Relaxed structures from a DFT study of Cl on an outer site of N in free-standing monolayer MoSi2N4

They can include metastable forms and reference structures, such as a clean host or a free molecule. Learned potentials proposed many of the starting structures, and made any amorphous part.

A slab (ClMo36N143Si72, charge +2), relaxed in HSE06:
252
Lattice="17.2989 0 0 -8.6494 14.9813 0 0 0 23" pbc="T T F"
N 1.442 0.832 7.726
N 4.324 0.833 7.719
N 7.206 0.833 7.719
N 10.091 0.833 7.715
N 12.976 0.833 7.719
N 15.858 0.833 7.719
N 0 3.329 7.719
N 2.883 3.329 7.719
N 5.766 3.329 7.717
N 8.649 3.329 7.713
N 11.533 3.329 7.713
N 14.416 3.329 7.717
N -1.442 5.824 7.719
N 1.442 5.826 7.716
N 4.325 5.824 7.719
N 7.208 5.826 7.713
N 10.091 5.826 7.711
N 12.974 5.826 7.713
N -2.884 8.323 7.715
N 0 8.322 7.716
N 2.883 8.322 7.716
N 5.767 8.323 7.715
N 8.65 8.323 7.713
N 11.532 8.323 7.713
N -4.326 10.821 7.719
N -1.442 10.82 7.716
N 1.442 10.82 7.716
N 4.325 10.82 7.716
N 7.209 10.821 7.719
N 10.091 10.821 7.717
N -5.767 13.317 7.719
N -2.884 13.317 7.716
N -0.001 13.317 7.716
N 2.884 13.317 7.716
N 5.767 13.317 7.716
N 8.65 13.317 7.719
Si -0.002 1.666 8.197
Si 2.885 1.666 8.197
Si 5.767 1.666 8.198
Si 8.65 1.666 8.197
Si 11.532 1.666 8.197
Si 14.414 1.666 8.198
Si -1.443 4.162 8.198
Si 1.442 4.163 8.194
Si 4.326 4.162 8.198
Si 7.209 4.162 8.196
Si 10.091 4.162 8.194
Si 12.973 4.162 8.196
Si -2.885 6.659 8.197
Si 0 6.659 8.198
Si 2.884 6.659 8.198
Si 5.768 6.659 8.197
Si 8.65 6.658 8.194
Si 11.532 6.658 8.194
Si -4.325 9.154 8.197
Si -1.442 9.155 8.198
Si 1.442 9.155 8.198
Si 4.325 9.155 8.198
Si 7.208 9.154 8.197
Si 10.091 9.154 8.196
Si -5.767 11.65 8.198
Si -2.883 11.651 8.198
Si 0 11.652 8.198
Si 2.883 11.652 8.198
Si 5.766 11.651 8.198
Si 8.65 11.65 8.198
Si -7.208 14.147 8.197
Si -4.323 14.148 8.194
Si -1.441 14.149 8.198
Si 1.442 14.149 8.198
Si 4.324 14.149 8.198
Si 7.206 14.148 8.194
N -0.005 1.667 9.945
N 2.888 1.667 9.945
N 5.763 1.67 9.944
N 8.649 1.666 9.938
N 11.533 1.666 9.938
N 14.419 1.67 9.944
N -1.445 4.156 9.944
N 1.442 4.16 9.939
N 4.328 4.156 9.944
N 7.208 4.162 9.938
N 10.091 4.162 9.936
N 12.974 4.162 9.938
N -2.884 6.658 9.938
N -0.001 6.657 9.94
N 2.884 6.657 9.94
N 5.767 6.658 9.938
N 8.65 6.658 9.936
N 11.532 6.658 9.936
N -4.326 9.155 9.938
N -1.442 9.155 9.939
N 1.442 9.154 9.939
N 4.326 9.155 9.939
N 7.209 9.155 9.938
N 10.091 9.155 9.938
N -5.772 11.652 9.944
N -2.885 11.653 9.94
N -0.001 11.653 9.939
N 2.884 11.653 9.939
N 5.768 11.653 9.94
N 8.655 11.652 9.944
N -7.208 14.144 9.945
N -4.326 14.15 9.939
N 7.209 14.15 9.939
N -1.443 14.15 9.94
N 1.442 14.15 9.939
N 4.326 14.15 9.94
Mo 5.769 0.001 11.17
Mo 8.651 0.001 11.169
Mo 11.531 0.001 11.169
Mo 14.412 0.001 11.171
Mo 1.442 2.503 11.164
Mo 4.33 2.5 11.183
Mo 7.212 2.499 11.17
Mo 10.091 2.499 11.167
Mo 12.97 2.499 11.17
Mo 15.852 2.5 11.183
Mo -0.003 4.996 11.171
Mo 2.886 4.996 11.171
Mo 5.77 4.996 11.17
Mo 8.651 4.995 11.167
Mo 11.531 4.995 11.167
Mo 14.412 4.996 11.17
Mo -1.443 7.491 11.169
Mo 1.442 7.491 11.17
Mo 4.326 7.491 11.169
Mo 7.209 7.49 11.167
Mo 10.091 7.489 11.167
Mo 12.973 7.49 11.167
Mo -2.883 9.986 11.169
Mo 0 9.987 11.169
Mo 2.883 9.987 11.169
Mo 5.766 9.986 11.169
Mo 8.649 9.983 11.17
Mo 11.533 9.983 11.17
Mo -4.324 12.481 11.171
Mo -1.441 12.484 11.17
Mo 1.442 12.485 11.169
Mo 4.325 12.484 11.17
Mo 7.207 12.481 11.171
Mo 10.091 12.478 11.184
Mo -5.762 14.979 11.164
Mo 8.645 14.979 11.164
N 0.046 1.638 12.42
N 2.837 1.638 12.42
N 5.777 1.664 12.407
N 8.652 1.666 12.4
N 11.53 1.666 12.4
N 14.404 1.664 12.407
N -1.447 4.172 12.407
N 1.441 4.158 12.399
N 4.33 4.172 12.407
N 7.212 4.164 12.401
N 10.091 4.163 12.399
N 12.97 4.164 12.401
N -2.886 6.66 12.4
N -0.002 6.658 12.402
N 2.885 6.658 12.402
N 5.769 6.66 12.4
N 8.651 6.658 12.399
N 11.531 6.658 12.399
N -4.325 9.152 12.4
N -1.442 9.155 12.401
N 1.442 9.155 12.4
N 4.325 9.155 12.401
N 7.208 9.152 12.4
N 10.091 9.151 12.401
N -5.76 11.643 12.407
N 8.643 11.643 12.407
N -2.884 11.651 12.402
N 0 11.652 12.4
N 2.883 11.652 12.4
N 5.767 11.651 12.402
N 1.442 14.15 12.401
N -7.208 14.203 12.42
N -4.328 14.151 12.398
N -1.441 14.15 12.402
N 4.324 14.15 12.402
N 7.211 14.151 12.399
Si 5.835 1.675 14.138
Si 8.666 1.667 14.136
Si 11.516 1.667 14.136
Si 14.347 1.675 14.138
Si -0.239 1.803 14.054
Si 3.122 1.803 14.055
Si -1.484 4.216 14.138
Si 1.441 4.193 14.119
Si 4.367 4.216 14.138
Si 7.226 4.172 14.136
Si 10.091 4.165 14.135
Si 12.956 4.172 14.136
Si -2.894 6.672 14.136
Si -0.002 6.674 14.137
Si 2.885 6.674 14.137
Si 5.777 6.672 14.136
Si 8.653 6.657 14.135
Si 11.529 6.657 14.135
Si -4.319 9.139 14.136
Si 7.202 9.139 14.136
Si 10.091 9.135 14.135
Si -1.439 9.157 14.137
Si 1.442 9.16 14.137
Si 4.322 9.157 14.137
Si -5.741 11.588 14.138
Si -2.871 11.642 14.137
Si 0.004 11.65 14.137
Si 2.879 11.65 14.137
Si 5.754 11.642 14.137
Si 8.624 11.588 14.138
Si -7.208 13.873 14.055
Si -4.297 14.133 14.119
Si -1.427 14.143 14.137
Si 1.442 14.146 14.137
Si 4.31 14.143 14.137
Si 7.18 14.133 14.119
N 4.377 0.83 14.635
N 7.235 0.826 14.637
N 10.091 0.828 14.63
N 12.947 0.826 14.637
N 15.805 0.83 14.635
N 5.778 3.336 14.63
N 8.654 3.33 14.627
N 11.528 3.33 14.627
N 14.403 3.336 14.63
N -0.024 3.375 14.635
N 2.907 3.375 14.635
N 1.441 5.834 14.628
N 7.211 5.83 14.627
N 10.091 5.826 14.626
N 12.971 5.83 14.627
N -1.45 5.853 14.637
N 4.333 5.853 14.637
N -2.88 8.325 14.63
N 0.002 8.329 14.629
N 2.881 8.329 14.629
N 5.763 8.325 14.63
N 8.647 8.319 14.627
N 11.535 8.319 14.627
N -4.306 10.799 14.637
N -1.436 10.819 14.629
N 1.442 10.82 14.627
N 4.319 10.819 14.629
N 7.189 10.799 14.637
N 10.091 10.806 14.63
N -5.739 13.273 14.634
N -2.876 13.313 14.628
N 0.004 13.312 14.629
N 2.879 13.312 14.629
N 5.759 13.313 14.628
N 8.622 13.273 14.635
Cl 1.441 0.832 15.289

A slab (ClMo36N143Si72), relaxed in HSE06:
252
Lattice="17.2989 0 0 -8.6494 14.9813 0 0 0 23" pbc="T T F"
N 1.446 0.835 7.237
N 7.201 0.835 7.239
N 10.087 0.832 7.226
N 12.971 0.83 7.22
N 15.857 0.832 7.22
N 0.001 3.33 7.228
N 5.764 3.328 7.239
N 8.649 3.33 7.227
N 11.533 3.329 7.225
N 14.415 3.329 7.223
N -1.442 5.826 7.227
N 1.441 5.82 7.236
N 4.324 5.819 7.239
N 7.208 5.826 7.227
N 10.092 5.827 7.226
N 12.975 5.826 7.227
N -2.884 8.322 7.229
N -0.002 8.32 7.229
N 2.88 8.317 7.229
N 5.764 8.32 7.226
N 8.649 8.323 7.224
N 11.533 8.323 7.227
N -4.325 10.819 7.227
N -1.445 10.819 7.229
N 1.436 10.817 7.227
N 4.319 10.816 7.223
N 7.204 10.818 7.22
N 10.091 10.82 7.223
N -5.765 13.317 7.227
N -2.889 13.319 7.236
N -0.006 13.317 7.229
N 2.877 13.314 7.223
N 5.761 13.313 7.216
N 8.649 13.317 7.22
N 4.319 0.836 7.251
N 2.883 3.323 7.251
Si -0.001 1.665 7.721
Si 5.762 1.667 7.743
Si 8.647 1.666 7.726
Si 11.53 1.664 7.72
Si 14.413 1.663 7.716
Si -1.442 4.161 7.722
Si 1.441 4.157 7.738
Si 4.324 4.157 7.743
Si 7.208 4.162 7.726
Si 10.092 4.162 7.722
Si 12.974 4.161 7.722
Si -2.883 6.658 7.726
Si -0.001 6.656 7.727
Si 2.882 6.654 7.73
Si 5.766 6.656 7.726
Si 8.651 6.659 7.722
Si 11.534 6.659 7.724
Si -4.325 9.156 7.726
Si -1.443 9.154 7.726
Si 1.439 9.152 7.725
Si 4.322 9.152 7.723
Si 7.206 9.154 7.72
Si 10.091 9.156 7.722
Si 2.878 11.649 7.722
Si 5.762 11.649 7.717
Si -5.767 11.652 7.721
Si -2.886 11.653 7.727
Si -0.004 11.651 7.725
Si 8.647 11.651 7.716
Si -7.208 14.149 7.721
Si 1.437 14.148 7.723
Si 4.32 14.146 7.717
Si 7.203 14.146 7.711
Si -4.329 14.15 7.738
Si -1.446 14.15 7.73
Si 2.881 1.663 7.758
N 14.41 1.663 9.45
N 8.645 11.648 9.45
N 7.194 14.141 9.444
N 0.002 1.666 9.453
N 2.879 1.663 9.502
N 5.752 1.671 9.479
N 8.648 1.667 9.46
N 11.531 1.665 9.454
N 1.445 4.149 9.473
N 4.323 4.146 9.479
N -1.44 4.161 9.456
N 7.21 4.163 9.46
N 10.095 4.164 9.457
N 12.977 4.163 9.457
N -2.881 6.658 9.46
N 0.001 6.654 9.462
N 2.883 6.653 9.464
N 5.768 6.656 9.46
N 8.654 6.661 9.457
N 11.537 6.661 9.459
N -4.324 9.157 9.46
N -1.443 9.155 9.46
N 1.439 9.152 9.46
N 4.321 9.151 9.457
N 7.207 9.154 9.454
N 10.093 9.157 9.457
N 2.877 11.649 9.456
N 5.759 11.647 9.451
N -5.766 11.654 9.455
N -2.886 11.655 9.461
N -0.004 11.652 9.46
N -7.206 14.15 9.453
N 1.436 14.149 9.457
N 4.317 14.146 9.451
N -4.333 14.158 9.473
N -1.447 14.152 9.464
Mo 2.872 0.001 10.72
Mo 5.765 0.004 10.698
Mo 8.647 0.002 10.691
Mo 11.528 -0.001 10.685
Mo 1.436 2.487 10.72
Mo 4.314 2.491 10.74
Mo 7.211 2.501 10.692
Mo 10.093 2.5 10.687
Mo 12.973 2.496 10.685
Mo 15.852 2.493 10.677
Mo -2.879 4.992 10.69
Mo 0.001 4.988 10.693
Mo 2.885 4.991 10.698
Mo 5.771 4.994 10.692
Mo 8.655 4.997 10.688
Mo 11.537 4.996 10.689
Mo -4.321 7.493 10.692
Mo -1.44 7.489 10.691
Mo 1.441 7.487 10.692
Mo 4.325 7.488 10.691
Mo 7.211 7.491 10.687
Mo 10.095 7.494 10.689
Mo -5.766 9.992 10.69
Mo -2.884 9.989 10.691
Mo -0.002 9.987 10.69
Mo 2.88 9.985 10.689
Mo 5.763 9.984 10.685
Mo 8.648 9.987 10.685
Mo -4.329 12.489 10.693
Mo -1.445 12.486 10.692
Mo 1.437 12.484 10.689
Mo 4.319 12.481 10.684
Mo 7.2 12.479 10.68
Mo 10.085 12.481 10.677
Mo 5.758 14.977 10.68
Mo 8.635 14.973 10.664
N -0.021 1.642 11.892
N 5.785 1.669 11.927
N 8.656 1.669 11.919
N 11.533 1.665 11.916
N 14.412 1.661 11.913
N -1.438 4.148 11.919
N 1.442 4.161 11.926
N 4.338 4.176 11.927
N 7.218 4.168 11.922
N 10.098 4.165 11.919
N 12.979 4.16 11.919
N -2.878 6.656 11.923
N 0 6.655 11.921
N 2.884 6.657 11.926
N 5.773 6.662 11.919
N 8.655 6.663 11.919
N 11.538 6.661 11.921
N -4.324 9.161 11.923
N -1.442 9.155 11.921
N 1.44 9.153 11.921
N 4.323 9.153 11.919
N 7.208 9.155 11.916
N 10.092 9.16 11.919
N 2.879 11.65 11.918
N 5.76 11.648 11.914
N -5.776 11.662 11.919
N -2.887 11.654 11.921
N -0.003 11.652 11.921
N 8.644 11.651 11.913
N -7.238 14.142 11.891
N -4.325 14.15 11.926
N 1.439 14.149 11.919
N 4.318 14.146 11.914
N 7.196 14.142 11.91
N -1.442 14.151 11.926
N 2.818 1.627 12.067
Si 0.02 1.534 13.608
Si 14.411 1.657 13.649
Si 5.755 11.644 13.649
Si 8.641 11.653 13.649
Si 4.312 14.144 13.649
Si 7.178 14.132 13.647
Si -7.311 14.233 13.607
Si 5.816 1.679 13.654
Si 8.67 1.669 13.654
Si 11.537 1.665 13.65
Si -1.414 4.118 13.654
Si 1.452 4.148 13.658
Si 4.362 4.198 13.654
Si 7.23 4.175 13.656
Si 10.105 4.167 13.653
Si 12.987 4.159 13.654
Si -2.873 6.648 13.659
Si 0.002 6.648 13.656
Si 2.884 6.656 13.661
Si 5.78 6.674 13.654
Si 8.662 6.668 13.653
Si 11.542 6.664 13.656
Si -4.328 9.17 13.659
Si -1.445 9.153 13.656
Si 1.437 9.151 13.656
Si 4.321 9.153 13.654
Si 7.21 9.16 13.65
Si 10.095 9.168 13.654
Si 2.875 11.648 13.653
Si -5.79 11.699 13.654
Si -2.891 11.659 13.656
Si -0.007 11.65 13.656
Si 1.437 14.147 13.654
Si -4.331 14.165 13.657
Si -1.443 14.151 13.661
Si 2.965 1.712 13.86
N 12.97 0.826 14.146
N 0.038 3.243 14.124
N 11.543 3.329 14.149
N -1.43 5.796 14.149
N 8.655 8.333 14.149
N -4.345 10.845 14.149
N 4.316 10.815 14.149
N 7.201 10.82 14.146
N 10.085 10.835 14.15
N 2.874 13.312 14.149
N 5.744 13.304 14.146
N -5.822 13.393 14.124
N 4.414 0.833 14.161
N 7.239 0.835 14.156
N 10.101 0.831 14.151
N 15.833 0.807 14.152
N 5.792 3.344 14.152
N 8.666 3.335 14.151
N 14.425 3.317 14.15
N 2.928 3.407 14.161
N 1.441 5.818 14.153
N 7.221 5.838 14.151
N 10.101 5.832 14.151
N 12.981 5.824 14.153
N 4.343 5.852 14.156
N -2.886 8.322 14.152
N -0.005 8.316 14.151
N 2.879 8.321 14.154
N 5.77 8.333 14.151
N 11.534 8.33 14.153
N -1.45 10.82 14.151
N 1.434 10.816 14.151
N -2.891 13.32 14.153
N -0.003 13.314 14.154
N 8.616 13.31 14.151
Cl 2.059 1.19 15.784

A slab (ClMo36N143Si72, charge -1, net moment 1 μB), relaxed in r2SCAN+rVV10:
252
Lattice="17.3378 0 0 -8.6689 15.015 0 0 0 23" pbc="T T F"
N 1.445 0.834 7.09
N 4.335 0.835 7.085
N 7.225 0.835 7.081
N 10.113 0.834 7.08
N 13.002 0.835 7.081
N 15.891 0.835 7.086
N -0.001 3.339 7.082
N 2.89 3.339 7.082
N 5.78 3.34 7.082
N 8.669 3.34 7.082
N 11.558 3.34 7.082
N 14.446 3.34 7.082
N -1.447 5.843 7.085
N 1.444 5.842 7.085
N 4.336 5.843 7.085
N 7.225 5.845 7.086
N 10.113 5.845 7.086
N 13.002 5.845 7.086
N -2.893 8.347 7.091
N -0.001 8.344 7.089
N 2.89 8.344 7.089
N 5.782 8.347 7.091
N 8.67 8.349 7.093
N 11.557 8.349 7.093
N -1.447 10.847 7.091
N 1.444 10.845 7.088
N 4.336 10.847 7.091
N -4.339 10.851 7.1
N 7.228 10.851 7.1
N 10.113 10.852 7.103
N -2.891 13.349 7.091
N -0.001 13.347 7.085
N 2.89 13.347 7.085
N 5.78 13.349 7.091
N -5.782 13.352 7.102
N 8.671 13.352 7.102
Si -0.001 1.669 7.589
Si 2.89 1.67 7.589
Si 5.78 1.67 7.585
Si 8.669 1.67 7.583
Si 11.558 1.67 7.583
Si 14.447 1.67 7.585
Si -1.446 4.173 7.586
Si 1.445 4.172 7.585
Si 4.335 4.173 7.586
Si 7.224 4.175 7.586
Si 10.113 4.175 7.585
Si 13.002 4.175 7.586
Si -2.891 6.678 7.591
Si -0.001 6.675 7.59
Si 2.89 6.675 7.59
Si 5.78 6.678 7.591
Si 8.669 6.68 7.591
Si 11.558 6.68 7.591
Si -4.337 9.182 7.598
Si -1.446 9.179 7.593
Si 1.444 9.177 7.591
Si 4.335 9.179 7.593
Si 7.226 9.182 7.598
Si 10.113 9.184 7.6
Si -5.782 11.687 7.612
Si -2.892 11.682 7.598
Si -0.001 11.679 7.591
Si 2.89 11.679 7.591
Si 5.781 11.682 7.598
Si 8.671 11.687 7.612
Si -7.224 14.186 7.611
Si -4.335 14.184 7.6
Si -1.445 14.182 7.589
Si 1.444 14.181 7.586
Si 4.334 14.182 7.589
Si 7.224 14.184 7.6
N -0.002 1.669 9.317
N 2.891 1.669 9.317
N 5.785 1.669 9.314
N 8.671 1.67 9.313
N 11.556 1.67 9.313
N 14.442 1.669 9.314
N -1.447 4.174 9.316
N 1.445 4.172 9.316
N 4.336 4.174 9.316
N 7.225 4.177 9.316
N 10.113 4.178 9.316
N 13.002 4.177 9.316
N -2.89 6.677 9.322
N 0 6.672 9.321
N 2.889 6.672 9.321
N 5.779 6.677 9.322
N 8.669 6.682 9.322
N 11.558 6.682 9.323
N -4.337 9.183 9.329
N -1.445 9.176 9.324
N 1.444 9.174 9.323
N 4.334 9.176 9.324
N 7.226 9.183 9.329
N 10.113 9.187 9.331
N -5.786 11.694 9.343
N -2.89 11.681 9.328
N 0 11.677 9.322
N 2.889 11.677 9.322
N 5.779 11.68 9.328
N 8.675 11.694 9.343
N -7.224 14.188 9.343
N -4.335 14.182 9.329
N -1.443 14.18 9.319
N 1.444 14.18 9.317
N 4.332 14.18 9.319
N 7.224 14.181 9.329
Mo 0.003 0.006 10.58
Mo 2.886 0.006 10.58
Mo 5.782 0.003 10.565
Mo 8.67 0.002 10.561
Mo 11.556 0.002 10.561
Mo 14.444 0.003 10.565
Mo 1.445 2.504 10.557
Mo 4.339 2.504 10.556
Mo 7.228 2.507 10.557
Mo 10.113 2.507 10.557
Mo 12.999 2.507 10.557
Mo 15.888 2.504 10.556
Mo -2.89 5.007 10.564
Mo 0 5.001 10.564
Mo 2.889 5.001 10.564
Mo 5.779 5.007 10.564
Mo 8.669 5.012 10.562
Mo 11.558 5.012 10.562
Mo -4.334 7.513 10.57
Mo -1.444 7.506 10.568
Mo 1.444 7.504 10.567
Mo 4.333 7.506 10.568
Mo 7.223 7.513 10.569
Mo 10.113 7.516 10.57
Mo -5.781 10.021 10.578
Mo -2.889 10.012 10.572
Mo 0 10.008 10.568
Mo 2.889 10.008 10.568
Mo 5.778 10.012 10.572
Mo 8.67 10.021 10.578
Mo -7.224 12.541 10.608
Mo -4.334 12.518 10.578
Mo -1.444 12.513 10.568
Mo 1.444 12.512 10.566
Mo 4.332 12.513 10.568
Mo 7.223 12.518 10.578
N -0.01 1.676 11.791
N 2.9 1.676 11.791
N 5.792 1.675 11.801
N 8.673 1.673 11.801
N 11.553 1.673 11.801
N 14.435 1.675 11.801
N -1.445 4.165 11.808
N 1.445 4.161 11.807
N 4.335 4.165 11.808
N 7.227 4.174 11.805
N 10.113 4.176 11.804
N 13 4.174 11.805
N -2.888 6.672 11.812
N 0.001 6.667 11.81
N 2.888 6.667 11.81
N 5.777 6.672 11.812
N 8.669 6.678 11.811
N 11.558 6.678 11.812
N -4.333 9.179 11.816
N -1.443 9.173 11.813
N 1.444 9.171 11.812
N 4.331 9.173 11.813
N 7.222 9.179 11.816
N 10.113 9.183 11.819
N -5.776 11.686 11.825
N -2.885 11.678 11.816
N 0.002 11.676 11.812
N 2.887 11.676 11.812
N 5.774 11.678 11.816
N 8.665 11.686 11.825
N -4.324 14.188 11.815
N -1.44 14.183 11.808
N 1.444 14.182 11.807
N 4.328 14.183 11.808
N 7.213 14.188 11.816
N -7.225 14.249 11.889
Si -0.008 1.559 13.525
Si 2.898 1.562 13.525
Si 5.806 1.667 13.537
Si 8.677 1.669 13.535
Si 11.55 1.669 13.535
Si 14.421 1.667 13.537
Si -1.435 4.133 13.545
Si 1.445 4.111 13.545
Si 4.325 4.134 13.545
Si 7.226 4.173 13.539
Si 10.113 4.177 13.538
Si 13.001 4.173 13.539
Si 0.004 6.646 13.545
Si 2.885 6.646 13.545
Si -2.885 6.663 13.546
Si 5.774 6.664 13.546
Si 8.669 6.682 13.545
Si 11.558 6.682 13.546
Si -1.443 9.165 13.548
Si 1.444 9.16 13.546
Si 4.331 9.165 13.547
Si 0 11.67 13.546
Si 2.888 11.67 13.546
Si -1.441 14.177 13.543
Si 1.444 14.176 13.541
Si 4.329 14.176 13.543
Si -4.336 9.185 13.552
Si 7.224 9.185 13.552
Si 10.113 9.196 13.555
Si -5.79 11.722 13.563
Si -2.89 11.677 13.552
Si 5.779 11.676 13.552
Si 8.678 11.722 13.564
Si -4.335 14.178 13.56
Si 7.223 14.178 13.56
Si -7.226 14.434 13.775
N 4.403 0.828 14.043
N 7.248 0.832 14.035
N 10.113 0.832 14.037
N 12.979 0.832 14.035
N 15.823 0.828 14.044
N 0.003 3.271 14.034
N 2.886 3.273 14.034
N 5.791 3.334 14.037
N 8.672 3.339 14.035
N 11.554 3.339 14.035
N 14.436 3.334 14.037
N -1.442 5.813 14.041
N 1.444 5.799 14.038
N 4.331 5.814 14.04
N 7.226 5.84 14.042
N 10.113 5.844 14.041
N 13.001 5.84 14.042
N -2.889 8.335 14.045
N 0.001 8.321 14.043
N 2.887 8.321 14.043
N 5.778 8.335 14.045
N 8.67 8.348 14.047
N 11.557 8.348 14.047
N -1.442 10.833 14.045
N 1.444 10.831 14.044
N 4.33 10.833 14.045
N -4.338 10.851 14.047
N 7.226 10.85 14.047
N -2.875 13.34 14.043
N 0.005 13.339 14.041
N 2.884 13.339 14.041
N 5.763 13.34 14.043
N -5.768 13.368 14.049
N 10.113 10.858 14.052
N 8.656 13.367 14.051
Cl 1.451 0.173 15.92
